Relaxed crystal structures

Nb4O5 (I4/m), relaxed in r2SCAN:
{"group": "I4/m", "cell": {"a": 6.814, "c": 4.268}, "sites": [["Nb", "8h", 0.1867, 0.4141, 0], ["O", "8h", 0.2726, 0.1091, 0], ["O", "2b", 0, 0, 0.5]]}

Nb4O5 (P42/nmc), relaxed in PBEsol:
{"group": "P4_2/nmc", "origin": 2, "cell": {"a": 6.623, "c": 4.78}, "sites": [["Nb", "8g", 0.25, 0.0454, 0.0463], ["O", "2a", 0.75, 0.25, 0.75], ["O", "8f", 0.5366, 0.4634, 0.25]]}
